Relaxed structures from a DFT study of Si substituting for Ni at the coincidence interface of Pnma NiSi(010) with Ta-terminated WC-type TaN(0001)

They can include metastable forms and reference structures, such as a clean host or a free molecule. Learned potentials proposed many of the starting structures, and made any amorphous part.

A slab (N57Ni71Si73Ta76), relaxed in r2SCAN with the first 58 atoms held:
277
Lattice="5.1101 5.5699 0 -15.3303 11.1397 0 0 0 34.4" pbc="T T F"
N -0.074 0.085 13.691
N -1.903 2.437 13.698
N 1.021 2.714 13.693
N -3.801 4.75 13.738
N -0.84 5.051 13.725
N 2.139 5.364 13.677
N 0.242 7.666 13.691
N -10.554 9.184 13.733
N -7.588 9.476 13.725
N -4.634 9.766 13.745
N -12.416 11.509 13.699
N -9.488 11.824 13.68
N -6.497 12.125 13.7
N -11.359 14.149 13.678
N -8.415 14.457 13.674
N -8.675 6.841 13.757
N -5.695 7.109 13.754
N -2.747 7.384 13.77
N -1.7 10.045 13.775
Ta 0.819 4.392 15.137
Ta 1.862 7.042 15.098
Ta -7.904 11.197 15.1
Ta -12.706 13.131 15.128
Ta -9.766 13.466 15.105
Ta -6.839 13.784 15.136
Ta -0.34 1.745 15.156
Ta -2.147 4.115 15.248
Ta 3.726 4.629 15.182
Ta -7.13 6.185 15.24
Ta -4.139 6.348 15.224
Ta -1.116 6.737 15.195
Ta -8.928 8.512 15.241
Ta -5.986 8.781 15.188
Ta -3.072 9.076 15.245
Ta -0.087 9.301 15.15
Ta -13.846 10.562 15.159
Ta -10.824 10.837 15.226
Ta -4.951 11.445 15.183
Si 2.403 5.701 17.246
Ni -6.505 12.171 17.19
Ni 1.123 1.718 17.268
Si -0.159 3.743 17.339
Ni 0.737 7.537 17.307
Si -10.601 8.76 17.346
Si -7.922 10.109 17.319
Si -12.514 11.301 17.301
Si -9.82 14.911 17.269
Ni -1.857 2.303 17.388
Si -2.525 5.937 17.367
Si -5.017 9.732 17.426
Si -2.6 10.581 17.409
Ni -8.991 12.522 17.361
Ni -11.563 13.456 17.361
Si -5.064 4.278 17.529
Ni -9.11 6.964 17.486
Ni -4.237 7.472 17.526
Ni -6.747 7.99 17.485
Ni -1.676 8.162 17.463
Ta -0.317 1.745 6.504
Ta -5.16 3.797 6.535
Ta -2.203 4.093 6.522
Ta 0.757 4.385 6.508
Ta 3.72 4.674 6.5
Ta -7.036 6.136 6.544
Ta -4.082 6.434 6.542
Ta -1.127 6.73 6.529
Ta 1.832 7.024 6.513
Ta -8.913 8.476 6.529
Ta -5.958 8.771 6.54
Ta -3.004 9.069 6.544
Ta -13.758 10.533 6.501
Ta -10.796 10.822 6.509
Ta -7.837 11.114 6.519
Ta -4.88 11.408 6.535
Ta -12.685 13.173 6.5
Ta -9.722 13.462 6.502
Ta -6.761 13.753 6.514
N -0.048 0.083 7.969
N -1.935 2.432 7.981
N 1.026 2.723 7.971
N -3.819 4.775 8.005
N -0.861 5.069 7.99
N 2.1 5.362 7.974
N -8.652 6.82 8.007
N -5.698 7.114 8.014
N -2.743 7.412 8.011
N 0.214 7.707 7.996
N -10.532 9.165 7.986
N -7.575 9.456 7.999
N -4.619 9.752 8.011
N -1.666 10.049 8.014
N -12.418 11.513 7.971
N -9.458 11.803 7.977
N -6.498 12.096 7.99
N -11.344 14.153 7.967
N -8.382 14.444 7.972
Ta -0.329 1.746 9.38
Ta -5.173 3.797 9.415
Ta -2.214 4.091 9.402
Ta 0.746 4.385 9.385
Ta 3.705 4.677 9.376
Ta -7.054 6.139 9.427
Ta -4.097 6.434 9.424
Ta -1.139 6.729 9.409
Ta 1.821 7.023 9.388
Ta -8.934 8.484 9.41
Ta -5.976 8.777 9.42
Ta -3.021 9.071 9.427
Ta -13.776 10.539 9.378
Ta -10.817 10.83 9.387
Ta -7.858 11.123 9.395
Ta -4.899 11.416 9.414
Ta -12.701 13.177 9.376
Ta -9.742 13.469 9.376
Ta -6.782 13.762 9.39
N -0.055 0.083 10.825
N -1.933 2.433 10.835
N 1.021 2.723 10.825
N 2.099 5.359 10.825
N -10.544 9.173 10.845
N -12.426 11.514 10.828
N -9.472 11.806 10.831
N -6.507 12.104 10.843
N -11.352 14.155 10.82
N -8.392 14.45 10.824
N -3.821 4.771 10.867
N -0.863 5.066 10.851
N -8.66 6.827 10.871
N -5.705 7.114 10.878
N -2.748 7.409 10.877
N 0.211 7.704 10.851
N -7.586 9.46 10.856
N -4.627 9.754 10.873
N -1.673 10.048 10.881
Ta -0.326 1.747 12.269
Ta -5.168 3.787 12.303
Ta -2.205 4.087 12.304
Ta 0.755 4.381 12.273
Ta 3.706 4.676 12.267
Ta -7.055 6.138 12.331
Ta -4.093 6.426 12.326
Ta -1.135 6.72 12.303
Ta 1.833 7.02 12.264
Ta -8.935 8.492 12.311
Ta -5.978 8.777 12.313
Ta -3.019 9.065 12.332
Ta -13.778 10.54 12.27
Ta -10.822 10.831 12.289
Ta -7.861 11.127 12.272
Ta -4.901 11.421 12.305
Ta -12.703 13.177 12.261
Ta -9.748 13.473 12.253
Ta -6.784 13.772 12.279
Si -0.545 1.054 18.808
Ni 3.727 4.473 18.803
Si 2.021 2.969 18.88
Ni -14.128 10.655 18.911
Si -7.922 13.856 18.863
Si -3.297 3.026 19.012
Ni -1.585 4.532 19.009
Ni 0.969 5.106 18.956
Si -0.665 6.73 18.991
Ni -11.555 10.015 19.03
Si -10.639 12.149 18.976
Ni -4.054 5.278 19.214
Si -5.766 6.775 19.163
Si -8.242 8.353 19.185
Si -3.161 8.532 19.222
Ni -6.538 9.999 19.184
Si -5.625 12.186 19.241
Ni -1.456 10.083 19.287
Ni -9.007 10.609 19.257
Ni -3.978 10.689 19.319
Ni -1.577 2.323 20.525
Si 2.677 5.699 20.51
Ni -11.701 13.503 20.542
Si -10.012 15.002 20.548
Ni 1.032 1.654 20.551
Si 0.109 3.823 20.602
Si -12.577 11.312 20.614
Ni 0.983 7.245 20.68
Ni -9.13 12.82 20.676
Si -4.959 3.881 20.842
Si -2.404 5.781 20.778
Ni -1.542 7.941 20.818
Si -10.063 9.379 20.78
Si -7.463 11.27 20.843
Ni -6.627 13.466 20.828
Si -7.496 5.751 20.933
Ni -9.198 7.215 20.926
Ni -4.109 7.265 20.898
Ni -6.655 7.923 20.941
Si -4.988 9.442 20.922
Si -0.592 1.068 22.197
Si 1.997 2.919 22.212
Ni 3.663 4.451 22.194
Si -3.112 2.917 22.332
Ni -1.432 4.44 22.331
Ni 1.109 5.107 22.263
Ni -14.218 10.73 22.25
Si -10.797 12.254 22.282
Si -8.264 14.137 22.337
Si -0.554 6.643 22.417
Ni -11.671 10.054 22.365
Ni -9.123 10.717 22.394
Ni -3.983 5.129 22.487
Si -3.105 8.525 22.536
Si -5.707 12.193 22.537
Si -5.678 6.646 22.587
Si -8.252 8.521 22.568
Ni -6.566 10.021 22.584
Ni -1.426 10.027 22.554
Ni -4.004 10.698 22.602
Ni 1.021 1.677 23.902
Ni -1.498 2.308 23.904
Si 2.702 5.635 23.924
Ni -11.785 13.511 23.937
Si -10.117 15.059 23.919
Si 0.18 3.835 23.955
Ni 1.076 7.199 24.03
Si -12.601 11.341 23.985
Ni -9.23 12.875 23.965
Si -2.323 5.716 24.078
Si -10.114 9.465 24.075
Ni -6.7 13.539 24.084
Si -4.869 3.822 24.164
Ni -4.012 7.232 24.192
Ni -9.227 7.255 24.216
Ni -1.461 7.903 24.163
Si -5.011 9.399 24.244
Si -7.596 11.308 24.183
Si -7.515 5.681 24.293
Ni -6.678 7.893 24.271
Si -0.649 0.99 25.499
Ni -14.212 10.749 25.541
Si -2.915 2.848 25.644
Ni 3.608 4.387 25.604
Ni -1.308 4.465 25.64
Ni 1.153 5.027 25.624
Si -8.355 14.196 25.641
Si -5.568 6.501 25.738
Ni -9.171 10.668 25.735
Si -10.694 12.398 25.66
Si 1.919 2.762 25.77
Ni -3.829 5.034 25.825
Si -0.421 6.616 25.816
Si -3.051 8.587 25.833
Ni -11.72 10.161 25.759
Ni -4.125 10.751 25.777
Si -5.79 12.315 25.785
Ni -1.237 9.953 25.896
Ni -6.69 10.056 25.931
Si -8.37 8.47 25.985
Ni -6.646 7.728 27.247
Ni 0.718 1.354 27.293
Ni 1.379 7.092 27.277
Ni -4.084 7.227 27.325
Ni -1.41 7.879 27.343
Si -12.56 11.626 27.316
Ni -6.972 13.581 27.296
Ni -11.585 13.745 27.319
Si 0.089 3.628 27.416
Si -10.223 9.285 27.396
Si -2.259 5.816 27.472
Si -5.095 9.287 27.459
Si -10.348 15.836 27.501
Si -4.672 3.672 27.644
Si 2.318 4.831 27.623
Si -7.89 11.481 27.577
Ni -2.328 3.602 27.734
Si -1.511 1.469 27.828
Si -8.49 6.485 27.759
Ni -2.959 9.83 27.8
Ni -5.579 11.427 27.819
Ni -10.286 11.554 27.752
Si -9.275 13.617 27.877
Si -6.155 5.575 28.06

A slab (N57Ni71Si73Ta76), relaxed in r2SCAN with the first 58 atoms held:
277
Lattice="5.1101 5.5699 0 -15.3303 11.1397 0 0 0 34.4" pbc="T T F"
N -0.074 0.085 13.691
N -1.903 2.437 13.698
N 1.021 2.714 13.693
N -3.801 4.75 13.738
N -0.84 5.051 13.725
N 2.139 5.364 13.677
N 0.242 7.666 13.691
N -10.554 9.184 13.733
N -7.588 9.476 13.725
N -4.634 9.766 13.745
N -12.416 11.509 13.699
N -9.488 11.824 13.68
N -6.497 12.125 13.7
N -11.359 14.149 13.678
N -8.415 14.457 13.674
N -8.675 6.841 13.757
N -5.695 7.109 13.754
N -2.747 7.384 13.77
N -1.7 10.045 13.775
Ta 0.819 4.392 15.137
Ta 1.862 7.042 15.098
Ta -7.904 11.197 15.1
Ta -12.706 13.131 15.128
Ta -9.766 13.466 15.105
Ta -6.839 13.784 15.136
Ta -0.34 1.745 15.156
Ta -2.147 4.115 15.248
Ta 3.726 4.629 15.182
Ta -7.13 6.185 15.24
Ta -4.139 6.348 15.224
Ta -1.116 6.737 15.195
Ta -8.928 8.512 15.241
Ta -5.986 8.781 15.188
Ta -3.072 9.076 15.245
Ta -0.087 9.301 15.15
Ta -13.846 10.562 15.159
Ta -10.824 10.837 15.226
Ta -4.951 11.445 15.183
Si 2.403 5.701 17.246
Ni -6.505 12.171 17.19
Ni 1.123 1.718 17.268
Si -0.159 3.743 17.339
Ni 0.737 7.537 17.307
Si -10.601 8.76 17.346
Si -7.922 10.109 17.319
Si -12.514 11.301 17.301
Si -9.82 14.911 17.269
Ni -1.857 2.303 17.388
Si -2.525 5.937 17.367
Si -5.017 9.732 17.426
Si -2.6 10.581 17.409
Ni -8.991 12.522 17.361
Ni -11.563 13.456 17.361
Si -5.064 4.278 17.529
Ni -9.11 6.964 17.486
Ni -4.237 7.472 17.526
Ni -6.747 7.99 17.485
Ni -1.676 8.162 17.463
Ta -0.317 1.745 6.504
Ta -5.16 3.798 6.535
Ta -2.203 4.093 6.522
Ta 0.757 4.385 6.508
Ta 3.72 4.674 6.5
Ta -7.036 6.136 6.544
Ta -4.082 6.434 6.542
Ta -1.127 6.73 6.529
Ta 1.832 7.024 6.513
Ta -8.913 8.476 6.529
Ta -5.958 8.771 6.54
Ta -3.004 9.069 6.544
Ta -13.758 10.533 6.501
Ta -10.797 10.822 6.509
Ta -7.837 11.114 6.519
Ta -4.88 11.408 6.535
Ta -12.685 13.173 6.5
Ta -9.722 13.462 6.502
Ta -6.761 13.753 6.514
N -0.049 0.083 7.969
N -1.935 2.432 7.981
N 1.026 2.723 7.971
N -3.819 4.775 8.005
N -0.861 5.069 7.99
N 2.1 5.362 7.974
N -8.652 6.82 8.007
N -5.698 7.114 8.014
N -2.743 7.412 8.011
N 0.214 7.707 7.996
N -10.532 9.165 7.986
N -7.575 9.456 7.999
N -4.619 9.752 8.011
N -1.666 10.049 8.014
N -12.418 11.513 7.971
N -9.458 11.803 7.977
N -6.498 12.096 7.99
N -11.344 14.153 7.967
N -8.382 14.444 7.972
Ta -0.329 1.746 9.38
Ta -5.173 3.797 9.415
Ta -2.214 4.091 9.402
Ta 0.746 4.385 9.385
Ta 3.705 4.677 9.376
Ta -7.054 6.139 9.427
Ta -4.097 6.434 9.424
Ta -1.139 6.729 9.409
Ta 1.821 7.023 9.388
Ta -8.934 8.484 9.41
Ta -5.976 8.777 9.42
Ta -3.021 9.071 9.427
Ta -13.776 10.539 9.378
Ta -10.817 10.83 9.387
Ta -7.858 11.123 9.395
Ta -4.899 11.416 9.414
Ta -12.701 13.177 9.376
Ta -9.742 13.469 9.376
Ta -6.782 13.762 9.39
N -0.055 0.083 10.825
N -1.933 2.433 10.835
N 1.021 2.723 10.825
N 2.099 5.359 10.825
N -10.544 9.173 10.845
N -12.426 11.514 10.828
N -9.472 11.806 10.831
N -6.507 12.104 10.843
N -11.352 14.155 10.82
N -8.392 14.45 10.824
N -3.821 4.771 10.867
N -0.863 5.066 10.851
N -8.66 6.827 10.871
N -5.705 7.114 10.878
N -2.748 7.409 10.877
N 0.211 7.704 10.851
N -7.586 9.46 10.856
N -4.627 9.754 10.873
N -1.673 10.048 10.881
Ta -0.326 1.746 12.269
Ta -5.168 3.787 12.303
Ta -2.205 4.087 12.304
Ta 0.755 4.381 12.273
Ta 3.706 4.676 12.267
Ta -7.055 6.138 12.331
Ta -4.093 6.426 12.326
Ta -1.135 6.72 12.303
Ta 1.833 7.02 12.264
Ta -8.935 8.492 12.311
Ta -5.978 8.777 12.313
Ta -3.019 9.066 12.332
Ta -13.778 10.54 12.27
Ta -10.822 10.831 12.289
Ta -7.861 11.127 12.272
Ta -4.901 11.421 12.305
Ta -12.703 13.177 12.261
Ta -9.748 13.473 12.253
Ta -6.784 13.772 12.279
Si -0.544 1.058 18.813
Ni 3.727 4.475 18.806
Si 2.021 2.969 18.883
Ni -14.131 10.657 18.915
Si -7.935 13.864 18.864
Si -3.294 3.023 19.015
Ni -1.582 4.529 19.007
Ni 0.974 5.105 18.96
Si -0.659 6.725 18.989
Ni -11.56 10.017 19.032
Si -10.641 12.152 18.98
Ni -4.05 5.274 19.213
Si -5.768 6.766 19.156
Si -8.241 8.352 19.185
Si -3.16 8.529 19.222
Ni -6.541 10.001 19.184
Si -5.625 12.187 19.239
Ni -1.452 10.078 19.287
Ni -9.009 10.612 19.256
Ni -3.979 10.687 19.315
Ni -1.571 2.325 20.533
Si 2.681 5.698 20.521
Ni -11.704 13.508 20.547
Ni 1.029 1.662 20.563
Si 0.11 3.836 20.615
Si -12.583 11.317 20.618
Si -10.014 15.009 20.559
Ni 0.992 7.244 20.689
Ni -9.134 12.825 20.681
Si -4.95 3.876 20.846
Si -2.399 5.772 20.779
Ni -1.536 7.936 20.809
Si -10.068 9.38 20.775
Si -7.465 11.275 20.841
Ni -6.633 13.473 20.815
Si -7.501 5.747 20.925
Ni -9.201 7.215 20.924
Ni -4.109 7.253 20.887
Ni -6.656 7.916 20.937
Si -4.989 9.433 20.91
Si -0.594 1.086 22.225
Si 1.997 2.931 22.223
Ni 3.665 4.463 22.214
Si -3.102 2.911 22.349
Ni -1.427 4.439 22.341
Ni 1.114 5.117 22.29
Ni -14.22 10.735 22.264
Si -10.798 12.26 22.285
Si -8.258 14.13 22.349
Si -0.544 6.644 22.418
Ni -11.675 10.057 22.363
Ni -9.127 10.715 22.392
Ni -3.984 5.124 22.498
Si -3.119 8.516 22.515
Ni -1.435 10.009 22.538
Si -5.708 12.196 22.522
Si -5.69 6.622 22.567
Si -8.249 8.528 22.55
Ni -6.557 10.022 22.578
Ni -4.005 10.685 22.587
Ni 1.025 1.694 23.92
Si 2.712 5.659 23.948
Ni -11.781 13.53 23.938
Si -10.098 15.058 23.935
Ni -1.5 2.329 23.952
Si 0.176 3.859 23.989
Si -12.601 11.351 23.985
Ni -9.23 12.87 23.984
Si -2.322 5.723 24.078
Ni 1.083 7.229 24.068
Ni -1.466 7.9 24.135
Si -10.129 9.46 24.062
Si -7.581 11.335 24.149
Ni -6.689 13.524 24.102
Si -4.908 3.836 24.161
Ni -9.223 7.224 24.169
Ni -4.054 7.213 24.153
Ni -6.661 7.883 24.232
Si -7.521 5.664 24.282
Si -4.979 9.409 24.262
Si -0.621 1.009 25.537
Ni -14.194 10.743 25.543
Ni 3.636 4.414 25.617
Si -2.913 2.934 25.693
Ni -1.324 4.528 25.708
Ni 1.154 5.065 25.652
Si -3.062 8.507 25.746
Ni -11.706 10.155 25.735
Ni -9.195 10.739 25.678
Si -10.726 12.427 25.658
Si -8.31 14.186 25.67
Si 1.937 2.808 25.752
Ni -3.91 5.114 25.755
Si -5.676 6.543 25.838
Si -0.43 6.678 25.84
Si -8.368 8.622 25.772
Ni -6.641 10.052 25.806
Si -5.772 12.227 25.781
Ni -1.3 9.945 25.919
Ni -4.059 10.696 25.926
Ni -6.774 7.908 27.189
Ni 0.817 1.387 27.28
Ni -4.064 7.174 27.261
Ni 1.439 7.162 27.3
Ni -9.322 7.368 27.317
Ni -6.851 13.531 27.299
Ni -11.626 13.74 27.317
Si 0.217 3.652 27.435
Si -12.519 11.563 27.351
Si -2.328 5.721 27.464
Si -10.199 9.433 27.482
Si -10.311 15.865 27.523
Si 2.382 4.842 27.631
Si -7.583 5.89 27.586
Si -5.052 9.22 27.553
Si -7.999 11.481 27.565
Si -4.293 3.845 27.669
Ni -2.822 9.302 27.816
Ni -5.858 11.235 27.848
Ni -10.271 11.651 27.78
Si -1.418 1.357 27.908
Ni -2.037 3.516 27.916
Si -1.087 7.851 27.875
Si -9.245 13.697 27.872

A slab (N57Ni72Si72Ta76), relaxed in r2SCAN with the first 58 atoms held:
277
Lattice="5.1101 5.5699 0 -15.3303 11.1397 0 0 0 34.4" pbc="T T F"
N -0.074 0.085 13.691
N -1.903 2.437 13.698
N 1.021 2.714 13.693
N -3.801 4.75 13.738
N -0.84 5.051 13.725
N 2.139 5.364 13.677
N 0.242 7.666 13.691
N -10.554 9.184 13.733
N -7.588 9.476 13.725
N -4.634 9.766 13.745
N -12.416 11.509 13.699
N -9.488 11.824 13.68
N -6.497 12.125 13.7
N -11.359 14.149 13.678
N -8.415 14.457 13.674
N -8.675 6.841 13.757
N -5.695 7.109 13.754
N -2.747 7.384 13.77
N -1.7 10.045 13.775
Ta 0.819 4.392 15.137
Ta 1.862 7.042 15.098
Ta -7.904 11.197 15.1
Ta -12.706 13.131 15.128
Ta -9.766 13.466 15.105
Ta -6.839 13.784 15.136
Ta -0.34 1.745 15.156
Ta -2.147 4.115 15.248
Ta 3.726 4.629 15.182
Ta -7.13 6.185 15.24
Ta -4.139 6.348 15.224
Ta -1.116 6.737 15.195
Ta -8.928 8.512 15.241
Ta -5.986 8.781 15.188
Ta -3.072 9.076 15.245
Ta -0.087 9.301 15.15
Ta -13.846 10.562 15.159
Ta -10.824 10.837 15.226
Ta -4.951 11.445 15.183
Si 2.403 5.701 17.246
Ni -6.505 12.171 17.19
Ni 1.123 1.718 17.268
Si -0.159 3.743 17.339
Ni 0.737 7.537 17.307
Si -10.601 8.76 17.346
Si -7.922 10.109 17.319
Si -12.514 11.301 17.301
Si -9.82 14.911 17.269
Ni -1.857 2.303 17.388
Si -2.525 5.937 17.367
Si -5.017 9.732 17.426
Si -2.6 10.581 17.409
Ni -8.991 12.522 17.361
Ni -11.563 13.456 17.361
Si -5.064 4.278 17.529
Ni -9.11 6.964 17.486
Ni -4.237 7.472 17.526
Ni -6.747 7.99 17.485
Ni -1.676 8.162 17.463
Ta -0.317 1.745 6.504
Ta -5.16 3.797 6.535
Ta -2.203 4.093 6.522
Ta 0.757 4.385 6.508
Ta 3.72 4.674 6.5
Ta -7.036 6.136 6.544
Ta -4.083 6.434 6.542
Ta -1.127 6.73 6.529
Ta 1.832 7.024 6.513
Ta -8.914 8.476 6.529
Ta -5.958 8.771 6.54
Ta -3.004 9.069 6.544
Ta -13.758 10.533 6.501
Ta -10.797 10.822 6.509
Ta -7.837 11.113 6.519
Ta -4.88 11.408 6.534
Ta -12.685 13.173 6.5
Ta -9.722 13.462 6.502
Ta -6.761 13.753 6.514
N -0.049 0.083 7.968
N -1.935 2.432 7.981
N 1.026 2.723 7.971
N -3.819 4.775 8.005
N -0.861 5.069 7.99
N 2.1 5.362 7.974
N -8.652 6.82 8.007
N -5.698 7.114 8.014
N -2.743 7.412 8.011
N 0.214 7.707 7.996
N -10.532 9.165 7.986
N -7.575 9.456 7.998
N -4.619 9.752 8.011
N -1.666 10.049 8.014
N -12.418 11.513 7.97
N -9.458 11.803 7.977
N -6.498 12.096 7.99
N -11.344 14.153 7.967
N -8.382 14.444 7.972
Ta -0.329 1.746 9.38
Ta -5.173 3.797 9.415
Ta -2.214 4.091 9.402
Ta 0.746 4.385 9.384
Ta 3.705 4.677 9.376
Ta -7.054 6.139 9.427
Ta -4.097 6.434 9.424
Ta -1.139 6.729 9.409
Ta 1.821 7.023 9.388
Ta -8.934 8.484 9.41
Ta -5.976 8.777 9.42
Ta -3.021 9.071 9.427
Ta -13.776 10.539 9.378
Ta -10.817 10.83 9.387
Ta -7.858 11.123 9.395
Ta -4.899 11.416 9.414
Ta -12.701 13.177 9.376
Ta -9.742 13.469 9.376
Ta -6.782 13.762 9.39
N -0.055 0.083 10.824
N -1.933 2.433 10.835
N 1.021 2.723 10.825
N 2.099 5.359 10.825
N -10.544 9.173 10.845
N -12.426 11.514 10.828
N -9.472 11.806 10.831
N -6.507 12.104 10.843
N -11.352 14.155 10.82
N -8.393 14.45 10.824
N -3.821 4.771 10.867
N -0.863 5.066 10.85
N -8.66 6.827 10.871
N -5.705 7.114 10.878
N -2.748 7.409 10.876
N 0.211 7.704 10.851
N -7.586 9.46 10.856
N -4.627 9.754 10.872
N -1.673 10.048 10.881
Ta -0.326 1.746 12.269
Ta -5.168 3.787 12.303
Ta -2.205 4.087 12.304
Ta 0.755 4.381 12.273
Ta 3.706 4.676 12.266
Ta -7.055 6.138 12.331
Ta -4.094 6.426 12.326
Ta -1.135 6.72 12.303
Ta 1.833 7.02 12.264
Ta -8.935 8.492 12.311
Ta -5.978 8.777 12.313
Ta -3.019 9.066 12.332
Ta -13.778 10.54 12.269
Ta -10.822 10.831 12.289
Ta -7.862 11.127 12.272
Ta -4.901 11.421 12.305
Ta -12.703 13.176 12.261
Ta -9.748 13.473 12.253
Ta -6.784 13.772 12.279
Si -0.546 1.054 18.808
Ni 3.727 4.474 18.805
Si 2.021 2.971 18.879
Ni -14.128 10.655 18.912
Si -7.935 13.866 18.864
Si -3.298 3.023 19.014
Ni -1.587 4.529 19.006
Ni 0.968 5.105 18.957
Si -0.667 6.728 18.991
Ni -11.554 10.015 19.03
Si -10.637 12.149 18.977
Ni -4.056 5.276 19.216
Si -5.767 6.773 19.162
Si -8.235 8.354 19.188
Si -3.162 8.531 19.221
Ni -6.535 10.005 19.184
Si -5.619 12.191 19.239
Ni -1.456 10.08 19.285
Ni -9.003 10.613 19.258
Ni -3.975 10.69 19.323
Ni 1.032 1.654 20.55
Ni -1.578 2.322 20.529
Si 2.678 5.696 20.514
Ni -11.7 13.507 20.539
Si 0.105 3.824 20.603
Si -12.577 11.314 20.614
Si -10.006 15.004 20.552
Ni 0.98 7.24 20.681
Ni -9.129 12.824 20.683
Si -4.967 3.877 20.844
Si -2.405 5.774 20.777
Ni -1.547 7.938 20.818
Si -10.062 9.384 20.778
Si -7.458 11.278 20.843
Ni -6.627 13.477 20.813
Si -7.489 5.748 20.936
Ni -9.192 7.22 20.928
Ni -4.108 7.263 20.898
Ni -6.649 7.921 20.944
Si -4.987 9.439 20.918
Si -0.589 1.065 22.198
Si 1.998 2.92 22.209
Ni 3.669 4.45 22.198
Si -3.12 2.918 22.328
Ni -1.439 4.436 22.335
Ni 1.104 5.106 22.263
Ni -14.214 10.727 22.257
Si -10.796 12.262 22.283
Si -0.569 6.635 22.416
Ni -11.671 10.06 22.362
Ni -9.123 10.726 22.393
Si -8.252 14.132 22.35
Ni -3.986 5.123 22.487
Si -3.112 8.516 22.544
Si -5.704 12.211 22.528
Si -5.67 6.635 22.58
Si -8.242 8.54 22.554
Ni -6.553 10.034 22.586
Ni -1.428 10.019 22.566
Ni -4.002 10.694 22.589
Ni 1.026 1.672 23.902
Ni -1.507 2.307 23.901
Si 0.18 3.821 23.946
Si 2.701 5.633 23.923
Ni -11.782 13.527 23.928
Si -10.101 15.063 23.939
Ni 1.066 7.19 24.006
Si -12.586 11.342 23.996
Ni -9.228 12.883 23.989
Si -2.358 5.709 24.087
Si -10.129 9.472 24.068
Si -7.581 11.355 24.148
Ni -6.688 13.545 24.11
Si -4.897 3.837 24.185
Ni -9.217 7.246 24.17
Ni -4.037 7.226 24.202
Ni -6.636 7.894 24.245
Ni -1.474 7.896 24.158
Si -7.507 5.71 24.264
Si -4.964 9.416 24.256
Si -0.649 0.989 25.492
Si -2.955 2.849 25.616
Ni -1.326 4.438 25.615
Ni 3.608 4.393 25.607
Ni 1.151 5.005 25.614
Ni -14.195 10.763 25.55
Ni -9.194 10.737 25.673
Si -10.725 12.449 25.66
Si -8.307 14.207 25.686
Si 1.918 2.754 25.778
Si -0.42 6.582 25.775
Si -8.339 8.614 25.795
Ni -6.635 10.071 25.773
Ni -11.703 10.185 25.794
Si -5.755 12.256 25.784
Ni -3.902 5.023 25.885
Si -5.63 6.552 25.876
Si -3.061 8.559 25.853
Ni -1.352 10.006 25.896
Ni -4.025 10.73 25.884
Ni 1.38 7.064 27.242
Ni -6.719 7.946 27.215
Ni 0.685 1.357 27.298
Ni -4.037 7.213 27.295
Ni -9.288 7.343 27.341
Ni -1.427 7.829 27.287
Si -12.58 11.652 27.342
Ni -6.857 13.515 27.317
Ni -11.604 13.78 27.339
Si 0.049 3.625 27.408
Si -2.262 5.796 27.414
Si -4.934 9.26 27.451
Si -10.168 9.401 27.468
Si -10.332 15.836 27.504
Si -4.726 3.611 27.586
Si 2.301 4.804 27.629
Si -7.558 5.87 27.556
Si -8.002 11.444 27.57
Ni -2.399 3.599 27.707
Si -1.532 1.47 27.836
Ni -5.844 11.215 27.82
Ni -10.306 11.625 27.75
Si -9.239 13.66 27.876
Ni -1.493 9.775 28.597
